Relaxed structures: amorphous SiO2/HfO2 with an oxide layer of 75% Pr and 25% Ta

Each slab has the added oxide between SiO2 below and HfO2 above. Learned potentials melted, quenched and relaxed it. DFT then relaxed only its middle, for up to 12 steps.

A slab (Hf24O110Pr6Si24Ta2), relaxed in r2SCAN:
166
Lattice="10.5 0 0 0 10.5 0 0 0 30" pbc="T T F"
O 2.688 8.373 5.48
O 5.634 8.903 5.52
O 8.114 7.74 5.577
O 8.917 5.226 5.812
O 0.233 7.231 5.801
O 9.83 2.774 6.024
O 2.514 5.866 6.15
O 7.098 3.295 6.228
Si 9.237 6.753 6.24
Si 4.132 8.754 6.182
O 1.936 1.716 6.3
Si 1.753 7.309 6.327
Si 7.04 8.724 6.324
O 4.581 2.198 6.489
Si 8.638 3.799 6.525
O 4.945 4.82 6.47
O 7.721 10.191 6.543
O 3.812 10.216 6.79
O 10.269 0.332 6.896
Si 0.407 1.832 6.852
Si 5.612 3.394 6.894
Si 3.354 1.25 7.001
Si 3.883 5.871 7.045
O 4.424 7.41 7.07
Si 8.854 0.055 7.655
O 6.888 8.104 7.845
O 9.16 6.843 7.863
O 1.863 7.658 7.947
O 8.757 3.938 8.152
O 0.353 2.418 8.39
O 8.46 1.379 8.505
O 5.71 3.415 8.498
O 3.043 1.366 8.569
O 3.432 5.638 8.6
Si 8.254 7.881 8.717
O 9.001 9.326 8.7
Si 9.342 2.672 8.983
Si 2.546 6.866 9.225
O 1.261 6.09 9.936
Si 3.001 1.791 10.115
Si 5.625 3.121 10.075
O 8.142 7.581 10.317
O 4.064 2.958 10.422
O 3.346 7.562 10.448
O 6.349 1.722 10.494
O 1.622 2.497 10.532
O 9.4 3.057 10.514
O 3.241 0.456 10.957
O 6.239 4.262 11.067
Si 0.287 2.833 11.301
Si 0.798 5.862 11.448
Si 8.848 7.822 11.82
O 9.757 9.226 11.822
O 9.934 6.563 11.887
Si 6.545 1.158 12.018
O 0.607 4.3 11.983
O 7.991 0.497 12.123
O 10.493 1.475 12.146
Si 3.278 7.489 12.099
Si 3.759 0.021 12.449
O 5.398 0.09 12.388
O 1.934 6.534 12.431
Si 9.489 0.152 12.582
O 3.231 8.988 12.62
Si 6.134 4.043 12.694
O 6.546 2.454 13.02
O 4.359 6.699 13.004
O 4.56 4.041 13.129
O 7.993 7.692 13.152
O 3.137 0.907 13.589
O 6.959 4.892 13.747
O 9.83 0.225 14.124
Pr 1.286 2 14.239
Ta 3.713 5.316 14.295
O 2.19 4.237 14.448
Pr 0.209 5.691 14.625
O 9.913 3.531 14.729
Pr 6.919 7.01 15.185
O 0.581 8.282 15.192
O 2.587 6.67 15.334
O 5.489 8.822 15.563
Pr 6.528 3.216 15.697
O 4.867 5.122 15.692
O 5.025 1.225 15.894
Si 1.898 7.965 16.044
O 0.677 1.621 16.329
Pr 9.819 10.033 16.298
O 7.824 5.031 16.524
O 2.907 9.195 16.455
O 8.104 8.497 16.598
Ta 4.806 10.108 16.64
O 8.264 1.863 16.663
Hf 9.985 3.204 16.702
O 0.401 5.02 16.709
O 1.342 7.527 17.54
O 6.208 10.209 18.041
Pr 2.355 5.17 18.053
O 6.387 3.32 18.213
O 6.389 6.869 18.273
O 0.971 3.116 18.38
O 3.62 3.142 18.377
O 3.71 10.473 18.44
O 3.691 7.13 18.506
O 1.101 10.422 18.451
O 8.832 10.374 18.53
O 8.936 3.44 18.567
Hf 7.616 5.185 18.569
O 8.929 6.844 18.554
Hf 7.638 8.501 18.588
Hf 7.675 1.691 18.682
Hf 2.43 8.758 18.773
Hf 2.267 1.633 18.89
Hf 4.948 3.39 19.886
O 0.869 5.273 19.865
Hf 5.021 6.814 19.95
O 6.143 1.56 20.048
O 6.166 5.08 20.044
Hf 5.056 10.344 20.044
Hf 10.229 10.362 20.035
Hf 10.317 3.465 20.067
Hf 10.178 6.86 20.079
O 0.892 8.514 20.085
O 6.148 8.637 20.113
O 0.905 1.624 20.387
O 8.874 1.651 20.4
O 3.695 5.099 20.379
O 8.861 8.655 20.439
O 3.603 1.61 20.473
O 8.874 5.115 20.481
O 3.597 8.772 20.482
O 4.765 3.393 22.116
O 10.016 3.385 22.119
O 4.771 6.885 22.116
O 10.02 6.888 22.116
O 4.77 10.383 22.119
O 10.019 10.385 22.118
O 2.24 3.386 22.314
O 7.49 3.387 22.313
O 2.246 6.888 22.308
O 7.495 6.888 22.316
O 2.243 10.387 22.314
O 7.493 10.385 22.31
Hf 3.356 1.637 22.603
Hf 8.607 1.637 22.602
Hf 3.359 5.137 22.6
Hf 8.607 5.137 22.602
Hf 3.362 8.638 22.602
Hf 8.612 8.637 22.603
Hf 0.77 3.385 23.702
Hf 6.019 3.387 23.7
Hf 0.777 6.886 23.698
Hf 6.024 6.886 23.702
Hf 0.774 10.384 23.702
Hf 6.027 10.385 23.7
O 1.92 1.635 24.129
O 4.73 1.642 24.071
O 7.17 1.635 24.125
O 9.979 1.637 24.075
O 1.92 5.137 24.123
O 4.727 5.14 24.077
O 7.169 5.135 24.127
O 9.98 5.139 24.073
O 1.927 8.635 24.125
O 4.735 8.636 24.076
O 7.176 8.638 24.128
O 9.986 8.638 24.076

A slab (Hf24O110Pr6Si24Ta2), relaxed in r2SCAN:
166
Lattice="10.5 0 0 0 10.5 0 0 0 30" pbc="T T F"
O 8.064 9.692 5.381
O 6.904 7.275 5.622
O 8.141 2.042 5.822
O 1.685 6.778 5.892
O 9.667 7.594 5.896
O 1.143 9.414 5.886
O 4.306 6.373 6.018
Si 8.178 8.204 6.086
O 1.596 1.596 6.2
O 2.412 4.269 6.26
Si 8.206 0.493 6.376
Si 0.683 7.931 6.42
Si 2.838 5.842 6.546
O 10.346 3.455 6.575
Si 5.647 7.048 6.674
Si 0.858 0.258 6.768
Si 1.409 3.101 6.833
O 9.749 0.4 6.89
Si 8.802 3.103 6.899
O 8.108 4.556 7.074
O 5.395 8.51 7.404
O 6.993 0.261 7.471
O 7.948 8.412 7.707
O 6.148 6.028 7.823
O 0.767 7.976 8.05
O 2.857 6.079 8.14
Si 6.639 9.309 8.139
O 8.52 2.298 8.295
O 1.36 10.481 8.291
O 1.627 2.932 8.42
Si 7.375 5.182 8.391
Si 0.899 9.18 9.141
O 6.852 3.969 9.325
O 8.406 6.038 9.293
Si 3.005 5.595 9.675
O 6.469 9.441 9.736
O 4.32 4.659 9.808
Si 8.935 2.251 9.873
Si 1.218 3.277 9.938
O 9.954 9.101 9.874
O 10.095 3.39 10.144
O 1.693 4.796 10.13
O 9.876 1.013 10.304
O 1.984 9.076 10.333
Si 5.784 4.557 10.454
O 7.626 2.111 10.819
Si 7.969 6.367 10.817
O 3.078 6.712 10.849
O 6.369 5.999 10.927
O 4.841 1.489 11.047
O 2.129 2.364 10.952
Si 9.649 10.129 11.09
O 8.004 7.886 11.203
Si 6.987 9.141 11.27
Si 6.237 2.1 11.71
O 8.168 10.197 11.718
Si 3.381 1.674 11.797
O 5.853 3.681 11.774
O 8.896 5.598 11.857
Si 1.865 9.507 11.893
O 2.883 0.187 12.218
O 0.312 9.893 12.207
O 5.828 8.941 12.325
Si 2.448 6.665 12.354
O 1.015 5.903 12.49
O 2.309 8.233 12.818
Si 9.946 5.747 13.086
O 6.554 1.542 13.163
O 3.594 2.491 13.165
O 3.43 5.956 13.409
O 9.997 4.231 13.653
Pr 1.817 3.893 14.045
Pr 5.184 7.549 13.976
O 9.719 6.933 14.111
O 0.456 1.69 14.2
Pr 8.575 2.5 14.378
O 6.42 3.772 14.559
Pr 5.053 1.954 15.053
O 1.95 9.906 15.645
O 7.247 1.076 15.698
O 6.215 6.215 15.719
O 6.691 8.771 15.67
O 2.604 2.307 15.758
O 1.019 5.126 15.833
Ta 1.165 1.162 15.854
Si 6.621 4.641 15.9
Pr 0.411 7.675 15.928
O 4.142 8.199 15.988
O 9.494 9.61 16.097
O 8.211 4.377 16.196
O 10.065 2.203 16.545
Ta 7.787 10.048 16.605
O 5.443 4.019 16.899
O 4.739 0.47 17.102
Hf 10.11 4.424 17.073
Hf 5.792 7.681 17.197
Hf 3.189 9.458 17.268
O 9.934 6.349 17.62
O 1.268 0.732 17.877
O 1.551 8.604 18.088
O 8.211 0.647 18.19
O 7.004 8.982 18.222
O 0.999 3.525 18.397
O 6.275 6.145 18.461
O 4.166 7.941 18.497
O 9.042 3.419 18.633
Hf 10.013 1.643 18.676
Hf 5.127 4.433 18.895
Hf 4.964 1.196 18.974
O 6.356 2.86 19.096
O 3.804 2.837 19.286
O 3.464 10.378 19.302
O 10.04 10.089 19.587
Hf 1.505 10.098 19.731
O 3.524 5.479 19.77
Pr 10.481 6.849 19.753
Hf 1.988 3.427 20.062
Hf 8.002 10.175 20.059
Hf 7.909 3.433 20.241
Hf 7.198 6.719 20.22
O 8.655 5.367 20.263
O 6.154 0.623 20.419
Hf 3.68 7.346 20.357
O 8.537 8.171 20.355
O 1.091 1.604 20.455
O 8.773 1.609 20.474
O 1.771 8.254 20.625
O 6.148 4.854 20.699
O 5.616 8.009 20.733
O 0.912 4.926 20.757
O 2.187 3.121 22.332
O 7.443 3.117 22.34
O 2.191 6.616 22.331
O 7.442 6.611 22.336
O 2.187 10.114 22.331
O 7.436 10.12 22.338
O 4.912 3.117 22.525
O 10.163 3.121 22.536
O 4.915 6.617 22.533
O 10.164 6.62 22.528
O 4.911 10.12 22.533
O 10.157 10.117 22.523
Hf 0.773 1.367 22.811
Hf 6.027 1.369 22.823
Hf 0.778 4.871 22.817
Hf 6.029 4.866 22.819
Hf 0.777 8.371 22.813
Hf 6.025 8.368 22.82
Hf 3.439 3.116 23.916
Hf 8.691 3.118 23.926
Hf 3.439 6.616 23.919
Hf 8.692 6.617 23.921
Hf 3.436 10.117 23.918
Hf 8.691 10.116 23.92
O 2.14 1.367 24.284
O 4.581 1.371 24.344
O 7.393 1.371 24.299
O 9.835 1.363 24.34
O 2.142 4.872 24.294
O 4.584 4.863 24.339
O 7.394 4.867 24.298
O 9.837 4.872 24.344
O 2.144 8.369 24.288
O 4.585 8.366 24.344
O 7.396 8.367 24.29
O 9.838 8.37 24.341

A slab (Hf24O110Pr6Si24Ta2), relaxed in r2SCAN:
166
Lattice="10.5 0 0 0 10.5 0 0 0 30" pbc="T T F"
O 3.106 8.949 5.475
O 0.48 10.253 5.504
O 5.95 8.423 5.626
O 4.925 0.256 5.956
O 8.492 9.428 6.063
O 8.967 1.576 6.204
Si 4.584 9.181 6.153
Si 1.683 9.349 6.198
O 7.892 6.78 6.301
Si 9.61 0.079 6.383
Si 7.364 8.308 6.47
O 0.907 7.991 6.592
O 6.48 2.259 6.719
O 8.209 4.13 6.895
O 10.202 5.732 7.014
Si 8.014 2.541 7.127
Si 5.309 1.259 7.16
Si 8.597 5.654 7.245
O 3.987 2.076 7.528
O 2.145 10.183 7.51
Si 0.682 6.831 7.67
O 4.511 8.769 7.747
O 10.131 0.107 7.94
O 2.105 6.207 8.041
O 7.072 8.589 8.054
O 5.833 0.377 8.423
Si 1.116 0.447 8.503
O 1.533 2.036 8.488
O 8.243 2.182 8.698
Si 3.064 2.583 8.726
Si 5.747 9.278 8.692
O 3.358 4.165 8.794
O 8.265 6.064 8.795
O 0.012 7.313 9.075
Si 2.675 5.5 9.361
Si 9.097 7.022 9.826
O 1.365 10.239 9.935
O 3.549 1.93 10.133
Si 8.515 1.68 10.216
O 3.718 6.327 10.243
O 1.431 5.074 10.347
O 5.822 9.009 10.279
O 8.406 8.397 10.362
O 7.615 0.404 10.645
O 10.042 1.309 10.597
Si 7.267 9.364 10.98
O 8.228 2.94 11.215
O 9.244 6.189 11.218
Si 0.662 0.327 11.278
Si 3.132 2.059 11.679
Si 1.513 4.63 11.9
O 1.782 1.254 12.026
O 2.869 3.644 12.043
O 6.648 6.406 12.129
O 0.153 3.828 12.169
Pr 4.422 6.155 12.329
O 0.097 9.725 12.269
Si 8.176 6.153 12.448
O 4.399 1.507 12.507
Si 9.119 3.43 12.47
O 7.012 9.192 12.57
O 1.938 5.79 12.958
O 8.375 4.709 13.142
O 8.653 7.369 13.499
O 9.239 2.363 13.679
Si 5.011 1.056 13.924
Si 7.565 8.554 13.947
O 6.547 1.55 14.08
Pr 0.237 8.564 14.156
O 4.897 9.949 14.166
O 3.951 7.539 14.397
O 2.252 9.757 14.358
O 4.842 4.971 14.614
O 8.557 9.7 14.6
Si 3.662 9.096 14.75
O 1.321 3.105 14.887
Ta 8.313 1.166 15.116
O 4.142 1.701 15.133
O 10.316 5.304 15.149
O 6.621 7.93 15.072
Pr 2.37 5.205 15.308
Ta 10.047 3.568 15.502
O 10.062 1.237 15.778
O 8.167 3.075 15.847
Hf 5.441 6.413 15.768
O 1.512 7.338 15.916
Pr 2.015 1.337 16.121
Pr 5.762 2.973 16.277
O 7.149 0.814 16.538
O 3.463 9.223 16.473
O 6.69 5.231 16.797
O 0.823 9.645 16.829
Si 1.99 8.504 16.861
O 3.887 6.197 16.97
O 3.45 3.537 17.137
O 0.22 3.632 17.3
O 2.172 8.367 18.491
Pr 7.259 10.048 18.462
O 2.087 0.663 18.641
O 5.108 0.825 18.582
Hf 3.788 4.847 18.598
O 9.039 6.07 18.62
O 5.353 8.663 18.613
O 9.156 8.683 18.559
O 9.349 0.812 18.658
O 5.929 3.422 18.801
Hf 7.239 5.02 18.753
O 1.876 5.587 18.792
O 5.479 6.001 18.95
Hf 0.225 9.852 18.877
Hf 0.002 4.692 18.97
Hf 3.787 9.797 19.015
O 8.634 3.633 19.364
O 3.568 3.174 19.988
Hf 5.339 2.022 20.12
Hf 9.173 1.95 20.232
O 0.496 3.128 20.155
Hf 9.011 7.419 20.21
Hf 2.057 1.896 20.28
Hf 2.012 7.112 20.27
Hf 5.519 7.434 20.298
O 0.376 8.446 20.383
O 7.28 8.48 20.422
O 7.238 1.127 20.504
O 3.671 8.484 20.538
O 0.327 0.618 20.715
O 3.765 0.641 20.72
O 0.208 5.927 20.723
O 3.683 5.924 20.704
O 7.326 5.926 20.677
O 2.01 1.845 22.357
O 5.511 1.844 22.36
O 9.011 1.845 22.36
O 2.012 7.097 22.366
O 5.511 7.092 22.363
O 9.014 7.097 22.363
O 2.014 4.569 22.555
O 5.513 4.566 22.557
O 9.014 4.569 22.56
O 2.014 9.817 22.558
O 5.514 9.816 22.554
O 9.013 9.817 22.556
Hf 0.262 0.432 22.841
Hf 3.765 0.43 22.84
Hf 7.265 0.432 22.843
Hf 0.264 5.684 22.847
Hf 3.764 5.683 22.845
Hf 7.264 5.681 22.845
Hf 2.013 3.094 23.942
Hf 5.513 3.094 23.946
Hf 9.013 3.094 23.946
Hf 5.513 8.345 23.947
Hf 9.013 8.345 23.947
Hf 2.012 8.346 23.95
O 0.263 1.799 24.313
O 3.763 1.798 24.311
O 7.264 1.798 24.317
O 3.765 7.049 24.319
O 7.264 7.049 24.316
O 0.262 7.05 24.321
O 0.266 4.239 24.37
O 3.763 4.24 24.37
O 7.262 4.239 24.372
O 0.263 9.493 24.37
O 3.764 9.491 24.371
O 7.261 9.491 24.371

A slab (Hf24O110Pr6Si24Ta2), relaxed in r2SCAN:
166
Lattice="10.5 0 0 0 10.5 0 0 0 30" pbc="T T F"
O 5.563 3.87 5.477
O 8.309 4.967 5.491
O 2.836 3.386 5.711
O 0.028 6.51 5.751
O 0.514 9.245 5.867
O 0.252 3.848 5.975
O 1.137 1.319 6.169
Si 7.028 4.199 6.179
Si 9.777 5.136 6.213
O 6.629 0.207 6.372
O 9.182 0.542 6.39
O 7.637 2.713 6.387
Si 1.472 2.885 6.448
Si 4.324 3.213 6.353
O 4.456 1.588 6.482
O 4.326 9.26 6.531
Si 0.607 7.782 6.581
Si 0.201 0.11 6.702
Si 5.103 0.162 6.923
Si 7.81 1.194 6.887
O 2.194 7.564 6.899
O 6.644 5.121 7.474
Si 3.623 8.075 7.47
O 4.559 6.758 7.683
O 4.365 4.037 7.776
O 9.522 5.233 7.8
O 10.154 7.907 7.904
O 1.792 2.909 8.039
Si 5.218 5.362 8.242
O 0.399 10.289 8.323
O 5.194 0.178 8.531
O 7.838 1.337 8.489
O 3.38 8.829 8.895
Si 10.381 8.952 9.136
O 10.247 2.034 9.313
Si 9.373 4.934 9.367
Si 1.031 3.015 9.459
Si 4.825 9.463 9.519
Si 8.668 2.156 9.585
O 8.301 3.721 9.555
O 5.835 8.204 9.685
O 0.378 4.468 9.825
O 5.282 5.559 9.822
O 1.009 8.34 10.146
O 9.067 9.314 10.054
O 8.783 6.147 10.232
O 2.043 2.539 10.603
Si 5.402 6.933 10.694
O 4.47 10.035 11.005
O 8.38 1.562 11.05
O 3.962 7.413 11.278
Ta 2.446 8.758 11.321
O 1.943 0.074 11.501
Si 8.499 9.206 11.593
O 6.587 6.59 11.735
Si 8.223 6.327 11.774
O 6.921 9.547 11.834
Si 1.822 1.64 11.949
O 8.827 7.775 12.205
Si 9.258 1.337 12.384
O 0.231 1.935 12.362
Si 5.495 10.195 12.36
O 5.855 1.267 12.567
O 9.31 10.214 12.613
O 8.731 5.232 12.787
O 1.875 8.185 12.878
O 2.749 2.067 13.139
O 8.338 1.841 13.615
O 4.733 9.488 13.562
Si 6.675 2.069 13.731
O 6.445 3.64 13.685
O 3.777 5.385 14.056
Pr 2.346 3.674 14.74
Pr 3.4 7.677 14.677
Hf 5.431 4.785 14.973
Pr 9.285 4.998 14.993
O 6.442 1.235 15.1
O 1.058 6.077 15.323
Pr 8.245 10.152 15.305
O 5.399 6.854 15.441
O 8.557 7.745 15.425
O 0.048 2.959 15.475
O 4.461 3.274 15.722
O 7.239 5.158 16.095
Pr 4.395 0.853 16.235
O 2.17 1.641 16.174
O 10.175 0.387 16.321
Si 0.568 1.764 16.484
Hf 7.04 7.222 16.491
O 3.26 9.151 16.54
O 6.576 9.26 16.665
Si 1.193 5.808 16.92
O 2.521 4.844 17.016
O 10.29 5.025 17.29
O 1.326 7.106 17.928
O 0.488 2.276 18.074
O 7.961 7.686 18.321
Pr 10.067 9.095 18.274
O 4.899 2.635 18.412
O 8.299 2.688 18.508
O 4.991 5.194 18.534
O 4.961 7.88 18.47
Hf 3.212 9.061 18.527
O 8.163 10.439 18.517
O 4.761 10.479 18.481
O 1.526 10.231 18.57
Hf 3.291 4.023 18.727
O 8.258 5.076 18.754
Hf 6.527 9.2 18.845
Ta 9.892 3.895 18.947
Hf 6.578 3.848 18.968
O 1.296 4.557 19.218
O 2.896 2.381 19.907
Hf 1.249 1.144 20.005
Hf 8.32 1.254 20.049
O 2.936 7.613 20.007
O 10.111 7.559 20.038
Hf 4.723 1.294 20.072
Hf 1.288 6.402 20.079
Hf 4.855 6.585 20.071
Hf 8.282 6.588 20.111
O 10.069 2.49 20.341
O 6.536 2.441 20.366
O 6.584 7.754 20.409
O 10.03 10.439 20.439
O 3.276 5.144 20.488
O 3.121 10.418 20.528
O 6.486 10.452 20.5
O 9.903 5.119 20.56
O 6.52 5.175 20.559
O 1.294 1.062 22.178
O 4.799 1.06 22.177
O 8.297 1.064 22.178
O 1.303 6.313 22.191
O 4.802 6.312 22.191
O 8.305 6.317 22.197
O 1.298 3.786 22.383
O 4.801 3.785 22.38
O 8.3 3.789 22.386
O 1.303 9.033 22.375
O 4.801 9.031 22.376
O 8.302 9.035 22.384
Hf 3.05 4.901 22.672
Hf 6.55 4.903 22.677
Hf 10.051 4.903 22.679
Hf 3.052 10.149 22.658
Hf 6.55 10.148 22.662
Hf 10.053 10.151 22.66
Hf 1.297 2.311 23.766
Hf 4.799 2.311 23.765
Hf 8.298 2.311 23.767
Hf 1.304 7.566 23.773
Hf 4.801 7.564 23.774
Hf 8.304 7.568 23.78
O 3.049 1.018 24.129
O 6.547 1.016 24.134
O 10.046 1.016 24.135
O 3.054 6.269 24.146
O 3.048 3.458 24.195
O 6.547 3.458 24.199
O 10.048 3.457 24.2
O 6.552 6.269 24.152
O 10.059 6.27 24.155
O 3.052 8.714 24.194
O 6.55 8.712 24.195
O 10.056 8.714 24.193

A slab (Hf24O110Pr6Si24Ta2), relaxed in r2SCAN:
166
Lattice="10.5 0 0 0 10.5 0 0 0 30" pbc="T T F"
O 8.124 0.929 5.461
O 7.974 6.078 5.605
O 0.269 1.223 5.733
O 9.106 3.44 5.662
O 7.489 8.835 5.678
O 5.513 0.102 5.775
Si 9.298 1.867 6.099
Si 7.098 10.354 6.123
O 2.879 0.58 6.274
O 4.642 2.486 6.366
Si 8.251 4.642 6.384
O 5.643 7.14 6.399
Si 7.268 7.373 6.359
O 1.047 9.253 6.538
O 6.774 4.021 6.584
O 4.247 4.987 6.621
Si 1.318 0.357 6.654
Si 4.408 0.924 6.658
O 2.831 7.26 6.718
Si 4.265 6.544 7.041
Si 5.257 3.793 7.053
Si 1.547 7.996 7.444
O 7.22 0.104 7.735
O 9.171 1.807 7.72
O 0.276 7.023 7.727
O 9.016 5.047 7.773
O 8.074 7.434 7.792
O 4.71 0.629 8.248
O 1.049 0.831 8.191
Si 9.333 6.546 8.347
O 5.75 8.758 8.552
O 5.366 3.629 8.665
O 4.401 6.579 8.663
Si 6.03 10.327 8.789
Si 10.263 1.562 8.872
O 2.059 8.61 8.852
O 0.193 3.08 9.246
O 2.837 3.448 9.225
Si 5.064 7.707 9.633
Si 4.339 3.277 9.867
O 9.637 6.527 9.94
Si 1.466 3.501 10.123
O 6.542 0.217 10.253
O 10.04 0.741 10.26
Si 2.322 8.669 10.415
O 3.926 8.473 10.551
O 6.163 7.163 10.68
O 4.427 1.929 10.767
O 1.129 4.915 10.818
O 4.718 4.47 10.914
Si 0.296 6.311 11.101
O 1.405 7.531 11.079
O 1.938 10.141 11.062
O 1.533 2.248 11.251
O 6.843 2.795 11.329
Si 0.748 0.755 11.368
Si 6.641 1.2 11.514
Si 5.867 3.974 11.962
Si 6.273 6.77 12.269
O 8.014 0.741 12.406
O 6.846 5.213 12.356
O 10.123 6.424 12.529
O 5.71 0.678 12.84
O 0.362 0.622 12.892
Pr 3.431 1.475 12.881
O 4.889 6.912 13.056
O 7.306 7.642 13.12
O 5.116 3.387 13.273
Si 7.124 0.639 13.816
Pr 9.383 8.113 13.83
Pr 9.837 2.436 14.226
O 1.727 2.908 14.212
O 7.42 2.032 14.577
O 7.224 9.823 14.684
Pr 5.474 8.162 14.911
O 3.335 9.95 14.866
O 3.987 2.008 15.08
Pr 6.109 3.873 15.301
O 0.726 9.094 15.295
Si 2.768 3.034 15.415
O 3.614 4.405 15.575
O 9.491 6.781 15.65
Si 2.312 8.976 15.65
O 9.905 0.89 15.841
O 3.08 7.572 15.765
O 9.306 4.07 15.864
O 5.42 6.17 16.25
O 1.446 5.622 16.683
O 2.144 2.494 16.82
Ta 10.085 5.511 16.796
Hf 3.543 5.883 16.82
Pr 4.185 0.761 16.976
Ta 10.495 10.125 16.978
O 5.259 9.202 17.137
O 9.032 9.081 17.244
O 5.603 2.643 17.255
O 2.036 9.498 17.252
O 0.387 1.075 18.391
O 9.592 6.487 18.441
O 3.721 4.806 18.628
O 0.254 4.238 18.685
Hf 1.526 2.733 18.769
O 6.977 4.474 18.905
O 3.53 2.192 19.013
Hf 5.329 3.432 19.027
Hf 5.457 8.774 19.018
O 7.208 9.89 19.004
O 0.161 9.211 19.136
O 3.691 10.044 19.077
O 3.862 7.391 19.199
Hf 8.693 8.309 19.22
Hf 2.128 8.645 19.289
O 6.811 7.318 19.383
O 1.585 6.887 20.145
O 8.926 1.605 20.337
O 5.608 1.847 20.341
Hf 10.453 5.53 20.271
Hf 0.002 0.438 20.424
Hf 3.351 5.725 20.434
Hf 7.254 0.632 20.544
Hf 7.288 5.622 20.454
Hf 3.639 0.838 20.561
O 1.659 1.677 20.563
O 8.965 6.93 20.717
O 1.868 4.445 20.859
O 5.253 4.782 20.875
O 5.36 9.76 20.946
O 8.873 4.422 20.97
O 8.844 9.615 20.951
O 1.996 9.692 20.954
O 0.106 0.375 22.587
O 3.605 0.382 22.583
O 7.106 0.382 22.585
O 0.109 5.624 22.591
O 3.606 5.633 22.588
O 7.105 5.634 22.591
O 0.108 3.099 22.781
O 3.607 3.107 22.784
O 7.11 3.108 22.779
O 0.106 8.348 22.772
O 3.607 8.355 22.786
O 7.105 8.355 22.784
Hf 1.856 4.22 23.073
Hf 5.358 4.224 23.069
Hf 8.86 4.222 23.072
Hf 1.855 9.469 23.065
Hf 5.356 9.472 23.071
Hf 8.857 9.471 23.066
Hf 0.106 1.631 24.172
Hf 3.605 1.634 24.169
Hf 7.107 1.638 24.168
Hf 0.106 6.886 24.17
Hf 3.606 6.884 24.175
Hf 7.106 6.887 24.175
O 1.855 0.339 24.537
O 5.353 0.344 24.54
O 8.855 0.341 24.539
O 1.859 5.591 24.545
O 5.354 5.593 24.543
O 8.857 5.593 24.544
O 1.854 2.781 24.601
O 5.359 2.784 24.593
O 8.857 2.783 24.598
O 1.851 8.034 24.596
O 5.357 8.035 24.603
O 8.86 8.036 24.595
